Relaxed structures: Fm-3m SrCl2(110) on C2/c LaNbO4(110)

3 cells of SrCl2(110) on 3 of LaNbO4(110), with [001] along [1-12]; the film is strained by +1.1% and −4.6% in the plane and +2.4% along its normal. The learned potential PET-MAD placed the film on the substrate, for up to three pairs of terminations. DFT then relaxed up to 6 Å on each side of the interface, with the rest of the substrate held and the rest of the film rigid, and the same atoms of each slab alone.

The interface (48 Cl, 24 La, 24 Nb, 96 O and 24 Sr atoms), relaxed in r2SCAN+rVV10:
216
Lattice="2.8004 6.3679 0 -12.7774 6.3679 0 0 0 53.76" pbc="T T F"
O -8.675 6.423 7.376
O -3.482 6.423 7.376
O 1.711 6.423 7.376
La -5.044 4.524 7.7
La 0.149 4.524 7.7
La -7.436 10.892 7.7
O -4.203 2.34 8.012
O 0.99 2.34 8.012
O -6.595 8.708 8.012
O -1.544 2.993 8.303
O -9.129 9.361 8.303
O -3.937 9.361 8.303
Nb -0.122 0.952 8.639
Nb -7.707 7.32 8.639
Nb -2.514 7.32 8.639
O -11.562 5.997 8.955
O -6.369 5.997 8.955
O -1.177 5.997 8.955
O -9.057 4.521 9.609
O -3.864 4.521 9.609
O 1.329 4.521 9.609
Nb -2.648 3.083 9.823
Nb -10.233 9.451 9.823
Nb -5.04 9.451 9.823
O -1.185 1.132 10.227
O -8.77 7.5 10.227
O -3.577 7.5 10.227
O -11.301 8.195 10.775
O -6.108 8.195 10.775
O -0.916 8.195 10.775
O -6.66 3.812 11.052
O -1.468 3.812 11.052
O -9.053 10.18 11.052
La -10.47 5.913 11.174
La -5.277 5.913 11.174
La -0.085 5.913 11.174
La -0.277 2.206 12.452
O -4.051 4.269 12.529
O 1.142 4.269 12.529
La -7.862 8.574 12.452
La -2.67 8.574 12.452
O -6.443 10.637 12.529
O -12.124 6.265 12.959
O -6.932 6.265 12.959
O -1.739 6.265 12.959
O -9.528 6.932 13.281
O -4.335 6.932 13.281
O 0.857 6.932 13.281
Nb -8.066 4.959 13.782
Nb -2.874 4.959 13.782
Nb -10.459 11.327 13.782
O -6.889 3.548 14.021
O -1.697 3.548 14.021
O -9.282 9.916 14.021
O -4.255 2.141 14.578
O 0.938 2.141 14.578
O -6.647 8.509 14.578
Nb -10.663 7.098 14.816
Nb -5.47 7.098 14.816
Nb -0.277 7.098 14.816
O -9.201 5.125 15.317
O -4.008 5.125 15.317
O 1.184 5.125 15.317
O -6.605 5.792 15.639
O -1.412 5.792 15.639
O -8.997 12.16 15.639
O -1.901 1.42 16.069
La -5.674 3.483 16.146
La -0.482 3.483 16.146
O -9.486 7.788 16.069
O -4.293 7.788 16.069
La -8.066 9.851 16.146
La -8.271 6.163 17.441
La -3.078 6.162 17.441
La 2.115 6.162 17.441
O 0.734 1.858 17.518
O -6.851 8.226 17.518
O -1.658 8.226 17.518
O -7.34 3.853 17.948
O -2.147 3.853 17.948
O -9.732 10.221 17.948
O -4.744 4.52 18.271
O 0.449 4.52 18.271
O -7.136 10.888 18.271
Nb -3.282 2.548 18.772
Nb -10.867 8.916 18.772
Nb -5.674 8.916 18.772
O -2.105 1.137 19.01
O -9.69 7.505 19.01
O -4.497 7.505 19.01
O -7.055 6.097 19.567
O -1.863 6.097 19.567
O -9.447 12.465 19.567
Nb -5.878 4.686 19.805
Nb -0.686 4.686 19.805
Nb -8.271 11.054 19.805
O -4.417 2.714 20.306
O 0.776 2.714 20.306
O -6.809 9.082 20.306
O -1.82 3.381 20.629
O -9.405 9.749 20.629
O -4.213 9.749 20.629
O -9.894 5.376 21.059
O -4.702 5.376 21.059
O 0.491 5.376 21.059
La -8.472 7.448 21.144
La -3.303 7.443 21.134
La -0.888 1.087 21.15
La -11.06 10.133 22.424
La -5.881 10.127 22.421
O -9.643 12.201 22.443
La -3.495 3.728 22.466
O -7.235 5.822 22.533
O -2.097 5.785 22.471
O -4.963 7.811 22.926
O -10.159 7.854 22.861
O -2.507 1.442 23.096
O -7.576 8.567 23.249
O 0.046 2.173 23.281
O -2.337 8.461 23.341
Nb -11.306 6.574 23.716
Nb -6.056 6.51 23.792
Nb -0.97 6.498 23.752
O -10.146 5.108 23.967
O -4.92 5.041 24.08
O 0.292 5.14 24.051
O -9.952 10.037 24.629
O -4.782 10.031 24.625
O -2.406 3.623 24.677
Nb -1.117 2.194 24.849
Nb -8.658 8.651 24.816
Nb -3.514 8.649 24.885
O -12.539 6.711 25.115
O -7.263 6.765 25.212
O -2.001 6.616 25.268
O -9.819 7.331 25.5
O -4.54 7.266 25.597
La -8.902 5.2 25.924
La 1.496 4.969 26.031
O 0.797 7.348 26.013
La -3.629 5.033 26.096
O -7.681 9.502 26.145
O -0.166 3.102 26.164
O -5.446 3.071 26.308
Sr -0.792 1.756 28.097
Cl -9.116 12.061 28.052
Cl -1.888 6.138 28.425
Cl -10.87 9.166 28.541
Sr -7.961 9.391 28.48
Cl -3.259 3.199 28.558
Cl -8.172 4.364 28.624
Cl -6.067 7.204 28.569
Sr -3.273 8.658 28.608
Cl -1.044 1.968 31.045
Cl -5.385 4.026 31.109
Sr -2.431 4.69 31.115
Cl 0.451 5.156 31.194
Cl -9.661 6.249 31.207
Sr -6.761 6.6 31.327
Cl -3.866 7.274 31.254
Cl -8.092 9.324 31.302
Sr -11.004 8.882 31.433
Cl -3.12 3.028 33.746
Cl -7.379 5.151 33.746
Cl -1.811 6.178 33.746
Sr 1.065 6.725 33.745
Cl -11.638 7.274 33.746
Cl -6.07 8.301 33.746
Sr -3.194 8.848 33.745
Cl -10.329 10.424 33.746
Sr -7.453 10.97 33.745
Cl -1.082 1.933 36.267
Cl -5.341 4.056 36.267
Sr -2.465 4.603 36.266
Cl 0.41 5.151 36.267
Cl -9.6 6.178 36.267
Sr -6.724 6.725 36.266
Cl -3.849 7.274 36.267
Sr -10.983 8.848 36.266
Cl -8.108 9.396 36.267
Cl -3.12 3.028 38.788
Cl -7.379 5.151 38.788
Cl -1.811 6.178 38.788
Sr 1.065 6.725 38.788
Cl -11.638 7.274 38.788
Cl -6.07 8.301 38.788
Sr -3.194 8.848 38.788
Cl -10.329 10.424 38.788
Sr -7.453 10.97 38.788
Cl -1.082 1.933 41.309
Cl -5.341 4.056 41.309
Sr -2.465 4.603 41.309
Cl 0.41 5.151 41.309
Cl -9.6 6.178 41.309
Sr -6.724 6.725 41.309
Cl -3.849 7.274 41.309
Sr -10.983 8.848 41.309
Cl -8.108 9.396 41.309
Cl -3.131 3.011 43.789
Cl -7.39 5.133 43.789
Cl -1.804 6.201 43.787
Cl -11.649 7.256 43.789
Cl -6.063 8.324 43.787
Cl -10.323 10.446 43.787
Sr 1.062 6.728 43.954
Sr -3.197 8.851 43.954
Sr -7.456 10.973 43.954
Sr -2.469 4.606 46.096
Sr -6.728 6.729 46.096
Sr -10.987 8.851 46.096
Cl -1.076 1.994 46.436
Cl -5.335 4.116 46.436
Cl 0.398 5.094 46.431
Cl -9.594 6.239 46.436
Cl -3.861 7.216 46.431
Cl -8.12 9.339 46.431

The strained slab of Fm-3m SrCl2(110) alone (48 Cl and 24 Sr atoms), relaxed in r2SCAN+rVV10:
72
Lattice="2.8004 6.3679 0 -12.7774 6.3679 0 0 0 32" pbc="T T F"
Cl -3.232 3.047 7.097
Cl -7.492 5.166 7.096
Cl -1.909 6.311 7.092
Cl -11.753 7.287 7.095
Cl -6.167 8.433 7.094
Cl -10.427 10.557 7.097
Sr 0.958 6.803 7.43
Sr -3.3 8.925 7.43
Sr -7.558 11.048 7.43
Sr -2.568 4.678 9.573
Sr -6.827 6.801 9.572
Sr -11.085 8.925 9.57
Cl -1.174 2.031 9.739
Cl -5.435 4.154 9.739
Cl 0.298 5.206 9.737
Cl -9.693 6.278 9.738
Cl -3.96 7.327 9.736
Cl -8.219 9.451 9.738
Cl -3.221 3.102 12.218
Cl -7.48 5.224 12.218
Cl -1.913 6.252 12.218
Sr 0.964 6.798 12.217
Cl -11.739 7.347 12.218
Cl -6.172 8.374 12.218
Sr -3.296 8.921 12.217
Cl -10.431 10.497 12.218
Sr -7.555 11.044 12.217
Cl -1.183 2.006 14.739
Cl -5.442 4.129 14.739
Sr -2.566 4.676 14.739
Cl 0.309 5.224 14.739
Cl -9.701 6.252 14.739
Sr -6.825 6.798 14.739
Cl -3.95 7.347 14.739
Sr -11.085 8.921 14.739
Cl -8.21 9.47 14.739
Cl -3.221 3.102 17.26
Cl -7.48 5.224 17.26
Cl -1.913 6.252 17.26
Sr 0.964 6.798 17.26
Cl -11.739 7.347 17.26
Cl -6.172 8.374 17.26
Sr -3.296 8.921 17.26
Cl -10.431 10.497 17.26
Sr -7.555 11.044 17.26
Cl -1.183 2.006 19.782
Cl -5.442 4.129 19.782
Sr -2.566 4.676 19.781
Cl 0.309 5.224 19.782
Cl -9.701 6.252 19.782
Sr -6.825 6.798 19.781
Cl -3.95 7.347 19.782
Sr -11.085 8.921 19.781
Cl -8.21 9.47 19.782
Cl -3.232 3.084 22.261
Cl -7.491 5.206 22.261
Cl -1.906 6.274 22.259
Cl -11.75 7.329 22.261
Cl -6.165 8.397 22.259
Cl -10.424 10.52 22.259
Sr 0.961 6.801 22.426
Sr -3.298 8.924 22.426
Sr -7.557 11.046 22.426
Sr -2.57 4.679 24.568
Sr -6.829 6.802 24.568
Sr -11.088 8.925 24.568
Cl -1.177 2.067 24.908
Cl -5.437 4.19 24.908
Cl 0.297 5.167 24.904
Cl -9.696 6.312 24.908
Cl -3.962 7.29 24.904
Cl -8.221 9.412 24.904
